Relaxed structures from a DFT study of an O vacancy near the interface of amorphous Al2O3 on amorphous InGaZn4O7

They can include metastable forms and reference structures, such as a clean host or a free molecule. Learned potentials proposed many of the starting structures, and made any amorphous part.

A periodic cell (Al52Ga11In11O154Zn44, charge +2), relaxed in HSE06:
272
Lattice="11 0 0 0 11 0 0 0 25.5228" pbc="T T T"
Al 3.67 1.436 0.021
Zn 3.202 4.513 0.074
Zn 0.535 1.353 0.231
O 8.572 7.793 0.158
Al 10.741 4.608 0.316
Zn 10.522 7.954 0.437
Zn 5.075 8.677 0.399
Ga 6.648 0.52 0.521
In 7.609 5.85 0.537
Zn 2.191 7.161 0.454
O 7.008 9.753 0.595
O 3.197 8.949 0.775
Zn 8.588 2.323 1.427
O 2.991 5.723 1.436
O 5.993 7.185 1.356
O 4.029 2.003 1.673
O 10.393 1.587 1.823
O 7.595 4.001 1.954
O 6.886 1.347 2.147
O 10.873 4.502 2.088
O 0.879 7.663 2.095
In 7.745 8.425 2.112
Zn 4.511 6.519 2.426
O 8.607 6.526 2.434
In 5.727 3.12 2.588
Zn 1.32 5.757 2.598
Zn 2.412 9.005 2.657
Zn 10.742 10.918 2.829
O 9.533 9.362 2.942
O 1.693 10.785 2.879
Ga 3.057 1.038 3.024
Zn 0.31 2.824 3.154
O 4.796 4.843 3.383
In 8.876 4.855 3.605
Zn 10.538 7.77 3.596
O 3.793 7.924 3.619
O 6.951 9.536 3.644
O 2.175 2.522 3.749
O 4.387 0.064 3.794
Zn 6.338 0.535 3.885
O 5.63 2.431 4.512
O 1.88 5.533 4.466
Zn 5.3 8.887 4.495
O 10.159 3.449 4.636
Ga 8.65 9.991 4.597
O 10.271 0.169 4.785
In 3.265 3.93 4.795
Zn 5.707 5.7 4.924
O 0.91 8.42 4.9
O 9.907 6.333 4.968
Zn 2.589 7.37 5.1
O 7.55 5.011 5.268
O 7.682 0.371 5.393
Zn 0.919 10.335 5.428
O 6.333 7.364 5.587
Zn 4.29 0.528 5.701
In 0.293 4.863 5.744
O 8.93 8.624 5.777
Ga 8.114 6.869 5.92
Zn 9.393 1.492 5.991
O 4.615 4.61 6.142
O 2.439 0.272 6.195
O 5.055 9.762 6.195
In 6.467 3.212 6.266
O 1.787 3.62 6.634
In 10.711 7.945 6.661
O 3.255 7.751 6.855
Zn 6.615 10.801 6.952
O 5.391 1.442 7.071
Zn 1.544 1.674 7.078
O 8.205 2.447 7.186
Zn 5.365 8.181 7.302
O 0.545 6.167 7.414
O 0.736 9.544 7.423
Zn 2.84 9.623 7.434
O 10.716 1.478 7.594
O 8.758 6.929 7.727
Zn 4.688 5.113 8.033
O 6.256 4.039 8.235
Zn 2.339 6.806 8.236
O 6.734 9.579 8.442
Ga 1.962 3.862 8.519
Zn 4.245 1.198 8.613
Zn 9.722 2.862 8.578
O 5.602 6.752 8.559
Zn 0.048 10.852 8.675
O 2.56 2.15 8.88
Zn 7.012 2.369 8.86
Zn 7.303 5.633 8.892
O 3.845 10.315 8.946
Zn 10.232 5.726 8.982
O 3.094 5.145 9.122
In 8.334 8.519 9.196
O 0.386 4.018 9.405
O 8.783 4.47 9.358
O 9.513 10.143 9.695
O 2.314 7.782 9.833
O 5.698 1.394 9.964
O 8.582 2.045 10.102
Zn 5.694 10.236 10.111
O 10.432 7.156 10.26
O 1.18 10.983 10.264
O 7.536 7.08 10.435
Zn 5.527 7.277 10.422
In 2.848 9.619 10.711
Ga 8.573 0.374 10.843
In 2.155 1.701 10.986
Ga 8.43 3.681 11.133
Ga 1.075 7.281 11.059
Zn 3.465 5.104 11.264
O 4.755 8.84 11.255
O 7.204 10.336 11.345
Ga 5.409 2.473 11.413
O 6.61 3.893 11.365
Zn 0.412 4.4 11.387
Zn 10.795 9.993 11.424
O 3.706 3.181 11.488
O 3.484 0.324 11.83
O 9.61 4.943 11.845
Zn 8.985 6.955 11.754
O 1.7 5.784 12.035
O 4.945 6.137 11.957
O 1.198 8.822 12.051
O 9.786 0.426 12.199
O 0.733 2.661 12.155
O 9.41 8.65 12.661
Zn 6.471 5.297 12.788
O 8.467 2.641 12.897
Zn 4.737 7.843 12.994
Zn 7.754 9.58 13.036
O 5.638 1.631 13.143
Ga 10.197 1.983 13.138
Al 4.122 0.537 13.43
O 8.003 6.229 13.622
Zn 0.025 8.585 13.702
Zn 9.673 5.279 13.797
O 3.002 7.542 13.869
Al 2.001 6.083 14.014
Ga 7.124 2.42 14.12
Zn 1.579 2.692 14.149
Zn 4.321 3.259 14.087
O 6.339 8.304 14.131
O 2.739 4.446 14.214
O 0.218 6.668 14.222
O 3.203 1.67 14.307
O 6.198 4.065 14.35
O 4.233 9.986 14.339
O 0.213 1.246 14.424
O 10.54 3.727 14.389
O 7.215 10.618 14.62
Al 2.86 8.924 14.934
O 1.241 9.626 14.86
Al 7.585 7.308 14.979
Al 5.789 9.746 15.258
Al 0.37 0.005 15.567
O 7.799 1.876 15.773
O 9.053 7.826 15.849
Al 8.128 0.169 15.986
O 4.379 5.719 15.988
O 1.827 6.027 15.968
Al 0.181 6.71 16.043
O 9.72 10.422 15.981
Al 10.759 3.78 16.104
Al 2.966 4.469 16.113
Al 5.898 4.764 16.062
O 4.593 3.26 16.169
O 1.498 3.278 16.25
O 6.907 6.344 16.282
O 5.331 0.152 16.558
O 10.089 5.421 16.577
O 3.201 8.41 16.578
O 6.347 8.883 16.714
O 7.371 4.135 17.01
Al 9.736 8.959 16.976
O 0.9 0.548 17.072
Al 4.834 1.777 17.091
O 0.331 8.178 17.072
O 9.853 2.871 17.236
Al 3.526 6.526 17.373
Al 1.618 2.011 17.506
Al 7.971 2.523 17.52
Al 8.499 5.401 17.483
O 7.738 10.985 17.732
Al 6.438 7.467 17.814
Al 1.924 8.648 17.795
O 3.279 1.528 17.924
O 3.074 4.771 17.885
Al 6.075 10.234 17.974
O 6.164 2.313 18.202
O 5.049 6.545 18.424
O 7.802 6.619 18.61
O 2.442 7.218 18.616
O 9.455 9.368 18.69
O 2.18 10.02 18.825
O 1.094 2.96 18.905
O 8.797 1.883 19.079
Al 10.189 3.07 19.075
O 9.148 4.566 19.076
O 5.998 8.815 19.103
Al 8.935 0.115 19.226
Al 3.298 0.32 19.215
O 5.056 0.104 19.316
Al 2.493 4.198 19.395
Al 5.712 3.11 19.675
O 3.93 3.166 20.022
O 1.166 5.295 20.053
Al 8.181 5.613 20.113
Al 5.178 5.974 20.076
Al 9.976 8.414 20.067
O 6.441 4.702 20.152
O 0.702 8.384 20.167
O 10.654 0.229 20.25
Al 2.045 6.979 20.316
Al 1.152 10.126 20.392
O 7.74 10.833 20.549
O 3.557 5.667 20.617
O 9.354 6.883 20.6
Al 5.04 8.678 20.583
O 2.417 0.422 20.759
Al 6.085 0.37 20.818
O 10.551 3.021 20.938
O 3.307 8.395 20.975
O 5.864 2.091 21.109
O 5.838 7.172 21.24
Al 0.64 4.326 21.375
Al 10.764 1.404 21.643
O 9.437 9.134 21.623
O 5.306 10.022 21.671
Al 4.191 2.702 21.774
O 2.287 3.735 22.013
O 8.142 5.466 22.113
O 1.835 6.696 22.125
Al 8.402 10.497 22.195
Al 8.994 7.368 22.256
O 0.917 10.102 22.355
Al 2.355 0.343 22.542
O 9.284 1.085 22.535
O 4.845 4.214 22.547
Al 3.32 5.411 22.457
O 3.938 1.219 22.743
Al 2.94 8.136 22.734
Al 6.551 4.598 22.841
O 1.094 1.651 22.916
O 10.83 4.865 22.87
O 6.853 0.338 22.998
O 7.594 7.89 23.107
O 7.755 3.332 23.196
O 4.167 6.903 23.187
Al 5.896 7.313 23.158
Al 9.138 4.511 23.29
O 10.421 7.525 23.314
Al 10.626 9.346 23.406
Al 5.072 10.637 23.372
Al 7.939 1.633 23.54
O 3.248 9.913 23.47
Al 0.849 6.416 23.641
Al 1.738 3.241 23.722
O 8.956 9.952 23.876
O 2.255 5.114 23.997
O 5.734 8.932 24.113
O 6.424 5.775 24.169
O 1.92 7.94 24.224
Al 7.69 8.939 24.578
O 3.231 2.887 24.711
Al 2.131 9.676 24.993
O 5.068 0.474 25.075
O 0.54 3.209 25.102
O 9.14 4.708 25.063
O 0.307 9.628 25.104
O 7.968 1.548 25.27
O 2.208 0.453 25.445
O 0.376 6.185 25.411

A periodic cell (Al52Ga11In11O154Zn44, charge +2), relaxed in HSE06:
272
Lattice="11 0 0 0 11 0 0 0 25.5228" pbc="T T T"
Zn 0.55 1.268 0.2
O 8.635 7.788 0.175
Al 10.729 4.595 0.323
Zn 5.166 8.746 0.444
Ga 6.705 0.512 0.504
In 7.641 5.866 0.538
Zn 10.662 7.906 0.498
O 7.059 9.745 0.592
O 3.285 8.828 0.72
Zn 3.152 3.908 0.77
O 3.029 5.662 1.339
O 6.016 7.176 1.348
Zn 8.633 2.327 1.4
O 3.965 2.143 1.57
O 10.417 1.568 1.808
O 7.654 3.989 1.957
O 6.887 1.354 2.119
O 10.87 4.521 2.098
In 7.792 8.425 2.122
O 0.79 7.727 2.171
Zn 1.327 5.887 2.416
Zn 4.495 6.531 2.39
O 8.578 6.517 2.453
Zn 2.393 8.924 2.508
In 5.815 3.143 2.608
O 1.724 10.758 2.787
Zn 10.776 10.909 2.84
Ga 3.031 1.047 2.97
O 9.526 9.389 2.983
Zn 0.295 2.845 3.131
O 4.792 4.834 3.342
In 8.899 4.856 3.609
O 3.793 7.923 3.592
O 6.946 9.544 3.634
O 4.402 0.15 3.729
O 2.186 2.56 3.666
Zn 10.535 7.793 3.664
Zn 6.368 0.535 3.87
O 1.864 5.564 4.382
O 5.721 2.429 4.5
Zn 5.306 8.868 4.468
O 10.172 3.449 4.648
Ga 8.662 10.004 4.613
O 10.298 0.19 4.793
In 3.233 3.979 4.765
Zn 5.714 5.699 4.896
O 9.882 6.344 4.987
O 0.895 8.425 4.975
Zn 2.578 7.392 5.068
O 7.546 5.007 5.263
O 7.7 0.383 5.394
Zn 0.91 10.332 5.47
O 6.338 7.363 5.575
Zn 4.292 0.544 5.653
In 0.312 4.902 5.708
O 8.927 8.643 5.805
Ga 8.12 6.874 5.918
Zn 9.411 1.521 5.982
O 4.612 4.614 6.107
O 2.447 0.286 6.177
O 5.051 9.776 6.152
In 6.485 3.222 6.264
O 1.793 3.638 6.606
In 10.701 7.963 6.718
O 3.265 7.759 6.835
Zn 6.606 10.813 6.934
O 5.381 1.45 7.046
Zn 1.551 1.686 7.063
O 8.213 2.448 7.196
Zn 5.362 8.189 7.275
O 0.553 6.169 7.413
Zn 2.854 9.633 7.417
O 0.75 9.559 7.461
O 10.729 1.493 7.595
O 8.76 6.937 7.734
Zn 4.688 5.127 7.999
O 6.252 4.047 8.226
Zn 2.35 6.82 8.222
O 6.714 9.587 8.425
Ga 1.96 3.874 8.499
O 5.603 6.761 8.544
Zn 4.246 1.209 8.592
Zn 9.725 2.869 8.578
Zn 0.046 10.876 8.687
O 2.56 2.161 8.866
Zn 7.015 2.38 8.86
Zn 7.299 5.638 8.892
O 3.842 10.327 8.939
Zn 10.232 5.724 8.977
O 3.1 5.149 9.103
In 8.309 8.534 9.19
O 0.389 4.021 9.399
O 8.778 4.473 9.361
O 9.506 10.145 9.692
O 2.329 7.776 9.832
O 5.697 1.399 9.953
O 8.584 2.047 10.106
Zn 5.684 10.244 10.104
O 10.443 7.148 10.259
O 1.176 10.992 10.277
O 7.531 7.086 10.432
Zn 5.517 7.281 10.41
In 2.844 9.623 10.703
Ga 8.568 0.373 10.842
In 2.16 1.708 10.977
Ga 8.429 3.681 11.136
Ga 1.085 7.275 11.053
Zn 3.469 5.104 11.245
O 4.751 8.843 11.251
O 7.2 10.329 11.338
Ga 5.407 2.469 11.41
O 6.608 3.89 11.367
Zn 0.412 4.399 11.383
Zn 10.79 9.988 11.424
O 3.707 3.183 11.483
Zn 8.988 6.951 11.741
O 3.49 0.326 11.823
O 9.611 4.942 11.845
O 4.945 6.138 11.948
O 1.706 5.778 12.034
O 1.197 8.817 12.043
O 9.777 0.419 12.203
O 0.732 2.659 12.15
O 9.406 8.643 12.657
Zn 6.466 5.297 12.787
O 8.469 2.642 12.903
Zn 4.732 7.843 12.988
Zn 7.748 9.572 13.034
O 5.639 1.626 13.141
Ga 10.197 1.978 13.133
Al 4.121 0.53 13.427
O 7.999 6.221 13.627
Zn 0.023 8.569 13.693
Zn 9.671 5.275 13.798
O 3.005 7.533 13.875
Al 2.005 6.074 14.014
Ga 7.123 2.418 14.123
Zn 1.579 2.689 14.143
Zn 4.322 3.249 14.088
O 6.33 8.292 14.138
O 2.744 4.439 14.218
O 0.222 6.659 14.228
O 3.201 1.663 14.302
O 4.228 9.98 14.343
O 0.212 1.244 14.421
O 10.546 3.727 14.39
O 6.194 4.061 14.352
O 7.209 10.601 14.625
O 1.236 9.612 14.847
Al 2.856 8.915 14.939
Al 7.579 7.298 14.984
Al 5.781 9.734 15.267
Al 0.368 10.991 15.552
O 7.787 1.866 15.778
O 9.043 7.824 15.851
Al 8.122 0.159 15.988
O 4.382 5.709 16.003
O 1.832 6.013 15.975
Al 0.189 6.698 16.049
O 9.718 10.42 15.976
Al 10.76 3.772 16.105
Al 2.969 4.456 16.116
Al 5.898 4.751 16.067
O 4.594 3.246 16.173
O 1.501 3.263 16.25
O 6.911 6.331 16.294
O 5.331 0.143 16.567
O 10.089 5.414 16.583
O 3.192 8.406 16.587
O 6.322 8.864 16.728
O 7.369 4.12 17.011
Al 9.739 8.956 16.968
O 0.92 0.513 17.056
Al 4.837 1.766 17.102
O 0.332 8.171 17.071
O 9.854 2.856 17.231
Al 3.521 6.513 17.382
Al 1.621 1.982 17.491
Al 7.97 2.514 17.526
Al 8.492 5.392 17.484
O 7.734 10.967 17.733
Al 6.433 7.451 17.829
Al 1.92 8.646 17.811
O 3.281 1.52 17.939
O 3.074 4.754 17.892
Al 6.072 10.218 17.984
O 6.157 2.31 18.223
O 5.04 6.538 18.449
O 7.793 6.597 18.627
O 2.431 7.202 18.619
O 9.462 9.36 18.683
O 2.185 10.016 18.847
O 1.09 2.926 18.892
O 8.806 1.863 19.075
Al 10.192 3.051 19.073
O 9.141 4.54 19.072
O 6.011 8.797 19.125
Al 8.938 0.098 19.227
Al 3.299 0.318 19.239
O 5.057 0.088 19.323
Al 2.467 4.151 19.376
Al 5.685 3.098 19.696
O 3.9 3.152 20.047
O 1.171 5.256 20.059
Al 8.191 5.586 20.122
Al 5.168 5.963 20.101
Al 9.98 8.391 20.051
O 6.426 4.688 20.174
O 0.706 8.371 20.163
O 10.667 0.218 20.268
Al 2.042 6.947 20.317
Al 1.158 10.113 20.413
O 7.739 10.837 20.545
O 9.379 6.85 20.592
Al 5.038 8.668 20.594
O 3.553 5.672 20.652
O 2.433 0.41 20.797
Al 6.086 0.361 20.826
O 10.563 3.009 20.933
O 3.307 8.379 20.973
O 5.828 2.073 21.129
O 5.792 7.158 21.299
Al 0.642 4.309 21.398
O 9.404 9.112 21.581
Al 10.776 1.403 21.656
O 5.301 10.015 21.672
Al 4.165 2.69 21.81
O 2.283 3.731 22.06
O 8.139 5.453 22.102
O 1.817 6.684 22.125
Al 9.001 7.372 22.236
Al 8.42 10.488 22.184
O 0.934 10.061 22.368
O 9.285 1.083 22.522
Al 3.295 5.384 22.474
Al 2.348 0.33 22.589
O 4.832 4.215 22.55
Al 2.882 8.16 22.705
O 3.928 1.216 22.822
Al 6.538 4.597 22.831
O 10.82 4.834 22.889
O 6.864 0.32 22.992
O 1.087 1.645 22.951
O 7.612 7.864 23.121
O 7.733 3.322 23.179
Al 5.903 7.309 23.193
Al 9.118 4.498 23.293
O 4.123 6.92 23.315
O 10.419 7.526 23.294
Al 5.098 10.584 23.382
Al 7.94 1.627 23.52
Al 10.659 9.328 23.454
O 3.264 9.878 23.473
Al 0.804 6.4 23.663
Al 1.754 3.304 23.792
O 8.989 9.943 23.86
O 2.262 5.151 24.027
O 5.768 8.927 24.117
O 6.425 5.773 24.162
O 1.89 7.921 24.21
Al 7.754 8.91 24.585
O 3.227 2.889 24.721
Al 2.163 9.576 25.034
O 5.113 0.427 25.088
O 9.119 4.649 25.068
O 0.336 9.633 25.129
O 8.009 1.54 25.249
O 0.582 3.189 25.177
Zn 3.006 6.662 25.206
O 2.251 0.386 25.43
Al 3.692 1.38 25.414
O 0.339 6.151 25.407

A periodic cell (Al52Ga11In11O154Zn44, charge +1, net moment 1 μB), relaxed in HSE06:
272
Lattice="11 0 0 0 11 0 0 0 25.5228" pbc="T T T"
Al 3.645 1.385 0.023
Zn 3.422 4.492 0.057
Zn 0.541 1.358 0.245
O 8.547 7.738 0.171
Al 10.755 4.591 0.325
Zn 2.199 7.117 0.431
Zn 5.081 8.685 0.42
Ga 6.649 0.531 0.528
In 7.572 5.804 0.544
Zn 10.509 7.904 0.454
O 7.02 9.756 0.593
O 3.192 8.935 0.765
Zn 8.59 2.344 1.436
O 3.019 5.709 1.413
O 6.025 7.191 1.387
O 3.931 1.891 1.681
O 10.407 1.597 1.828
O 7.724 4.075 1.991
O 6.88 1.402 2.124
O 10.923 4.493 2.09
O 0.878 7.637 2.074
In 7.74 8.437 2.131
In 5.67 3.247 2.432
Zn 4.502 6.543 2.427
Zn 1.367 5.737 2.594
O 8.781 6.653 2.584
Zn 2.354 8.972 2.643
Zn 10.719 10.935 2.841
O 9.512 9.407 2.945
O 1.669 10.755 2.93
Ga 3.036 1.005 3.059
Zn 0.325 2.831 3.169
O 4.763 4.931 3.456
Zn 10.452 7.714 3.527
In 8.89 4.871 3.65
O 3.775 7.958 3.614
O 6.928 9.572 3.642
O 4.397 0.065 3.841
O 2.169 2.494 3.812
Zn 6.326 0.645 3.867
O 5.627 2.532 4.416
O 1.886 5.519 4.478
Zn 5.255 8.975 4.475
Ga 8.623 10.006 4.599
O 10.171 3.446 4.663
O 10.258 0.178 4.805
In 3.313 3.925 4.772
O 0.881 8.403 4.84
Zn 5.681 5.756 4.962
O 9.919 6.323 5.088
Zn 2.574 7.364 5.079
O 7.535 5.052 5.291
O 7.657 0.4 5.387
Zn 0.921 10.317 5.381
O 6.326 7.409 5.616
Zn 4.267 0.545 5.719
In 0.319 4.85 5.769
O 8.908 8.644 5.797
Ga 8.102 6.884 5.94
Zn 9.39 1.519 5.974
O 2.416 0.266 6.2
In 6.457 3.242 6.227
O 4.614 4.608 6.178
O 5.012 9.771 6.229
In 10.72 7.924 6.602
O 1.793 3.614 6.669
O 3.237 7.736 6.846
Zn 6.6 10.803 6.931
O 5.382 1.471 7.051
Zn 1.524 1.679 7.061
O 8.2 2.472 7.168
Zn 5.343 8.165 7.284
O 0.556 6.171 7.449
O 0.739 9.512 7.409
Zn 2.85 9.62 7.41
O 10.707 1.474 7.609
O 8.729 6.927 7.755
Zn 4.692 5.109 8.055
O 6.272 4.05 8.237
Zn 2.334 6.807 8.244
O 6.735 9.617 8.449
Ga 1.968 3.857 8.537
Zn 4.244 1.197 8.599
Zn 9.717 2.865 8.571
O 5.596 6.762 8.57
Zn 0.052 10.825 8.65
Zn 7.009 2.367 8.829
O 2.565 2.143 8.899
Zn 7.318 5.642 8.872
O 3.842 10.317 8.944
Zn 10.246 5.732 8.983
O 3.101 5.137 9.152
In 8.32 8.524 9.166
O 0.395 4.008 9.43
O 8.797 4.474 9.365
O 9.515 10.128 9.697
O 2.351 7.757 9.862
O 5.697 1.399 9.952
O 8.575 2.042 10.095
Zn 5.699 10.243 10.107
O 10.459 7.133 10.292
O 1.179 10.967 10.256
O 7.543 7.095 10.44
Zn 5.534 7.282 10.426
In 2.854 9.616 10.702
Ga 8.579 0.37 10.833
In 2.152 1.691 10.981
Ga 8.434 3.678 11.123
Ga 1.1 7.267 11.079
Zn 3.477 5.098 11.254
O 4.765 8.847 11.263
Ga 5.416 2.466 11.409
O 6.617 3.885 11.377
Zn 0.413 4.396 11.396
Zn 10.797 9.972 11.406
O 7.198 10.361 11.361
O 3.716 3.174 11.522
Zn 8.996 6.954 11.745
O 3.478 0.317 11.835
O 9.61 4.93 11.857
O 4.952 6.135 11.962
O 1.713 5.769 12.059
O 1.205 8.817 12.059
O 9.8 0.418 12.185
O 0.742 2.652 12.165
O 9.411 8.644 12.673
Zn 6.479 5.293 12.789
O 8.475 2.627 12.901
Zn 4.739 7.841 12.991
Zn 7.756 9.578 13.032
O 5.64 1.62 13.145
Ga 10.202 1.968 13.131
Al 4.122 0.53 13.431
O 8.007 6.223 13.63
Zn 0.031 8.578 13.702
Zn 9.676 5.274 13.803
O 3.01 7.533 13.877
Al 2.011 6.07 14.017
Ga 7.128 2.408 14.12
Zn 1.581 2.681 14.149
Zn 4.322 3.249 14.066
O 6.341 8.3 14.132
O 2.744 4.432 14.225
O 0.229 6.663 14.234
O 3.205 1.657 14.316
O 6.202 4.054 14.349
O 4.236 9.98 14.344
O 0.206 1.241 14.432
O 10.554 3.728 14.396
O 7.22 10.611 14.625
Al 2.865 8.917 14.938
O 1.248 9.621 14.863
Al 7.584 7.302 14.981
Al 5.794 9.739 15.261
Al 0.374 10.996 15.57
O 7.804 1.865 15.776
O 9.046 7.82 15.858
Al 8.132 0.158 15.991
O 4.383 5.702 15.989
O 1.842 6.014 15.979
O 9.725 10.413 15.985
Al 10.771 3.771 16.109
Al 2.979 4.446 16.117
Al 5.905 4.752 16.058
Al 0.199 6.697 16.051
O 4.599 3.245 16.166
O 1.507 3.262 16.258
O 6.901 6.335 16.278
O 5.338 0.142 16.565
O 10.102 5.414 16.587
O 3.204 8.401 16.582
O 6.347 8.873 16.715
O 7.382 4.126 17.005
Al 9.74 8.949 16.979
O 0.907 0.535 17.074
Al 4.84 1.765 17.093
O 0.337 8.17 17.072
O 9.861 2.863 17.24
Al 3.524 6.507 17.37
Al 1.628 1.996 17.513
Al 7.979 2.515 17.521
Al 8.511 5.387 17.49
O 7.745 10.97 17.736
Al 6.44 7.453 17.811
Al 1.929 8.638 17.802
O 3.289 1.509 17.93
O 3.085 4.749 17.89
Al 6.082 10.224 17.983
O 6.172 2.304 18.2
O 5.048 6.535 18.421
O 7.802 6.601 18.608
O 2.437 7.197 18.611
O 9.463 9.356 18.692
O 2.19 10.008 18.829
O 1.104 2.942 18.91
O 8.804 1.869 19.078
Al 10.198 3.056 19.082
O 9.152 4.55 19.078
O 6.005 8.799 19.1
Al 8.943 0.102 19.235
Al 3.31 0.307 19.229
O 5.068 0.091 19.333
Al 2.51 4.184 19.407
Al 5.721 3.088 19.68
O 3.938 3.136 20.025
O 6.448 4.684 20.142
O 1.17 5.273 20.053
Al 8.184 5.598 20.116
Al 5.184 5.954 20.069
Al 9.984 8.404 20.071
O 10.662 0.215 20.25
O 0.711 8.37 20.167
Al 2.05 6.956 20.314
Al 1.159 10.112 20.403
O 3.563 5.637 20.606
O 9.355 6.873 20.59
Al 5.05 8.656 20.581
O 7.749 10.814 20.552
O 2.423 0.399 20.769
Al 6.097 0.352 20.851
O 10.556 3.002 20.938
O 3.315 8.369 20.962
O 5.881 2.079 21.114
O 5.85 7.149 21.226
Al 0.655 4.3 21.38
O 9.446 9.119 21.623
Al 10.775 1.387 21.652
O 5.321 9.986 21.679
Al 4.2 2.681 21.783
O 2.303 3.724 22.017
O 8.159 5.45 22.108
O 1.847 6.668 22.119
Al 8.408 10.474 22.204
Al 8.998 7.346 22.251
O 0.914 10.09 22.364
O 9.293 1.06 22.536
O 4.859 4.195 22.542
Al 3.329 5.389 22.461
Al 2.358 0.33 22.559
O 3.957 1.187 22.728
Al 2.952 8.116 22.726
Al 6.564 4.579 22.843
O 1.107 1.649 22.902
O 10.848 4.848 22.867
O 6.857 0.328 22.983
O 7.599 7.885 23.093
O 7.774 3.317 23.189
O 4.179 6.887 23.167
Al 5.906 7.297 23.153
Al 9.156 4.5 23.298
O 10.428 7.497 23.298
Al 10.627 9.315 23.415
Al 5.074 10.608 23.381
Al 7.951 1.617 23.543
O 3.256 9.882 23.457
Al 0.862 6.391 23.639
Al 1.758 3.243 23.748
O 8.956 9.923 23.881
O 2.301 5.095 24.018
O 6.428 5.77 24.145
O 5.741 8.905 24.124
O 1.929 7.913 24.206
Al 7.69 8.91 24.591
O 3.239 2.844 24.705
Al 2.119 9.636 24.982
O 5.064 0.442 25.074
O 0.526 3.193 25.084
O 9.151 4.709 25.062
O 0.298 9.564 25.108
O 7.989 1.533 25.268
O 2.173 0.417 25.373
O 0.381 6.164 25.394
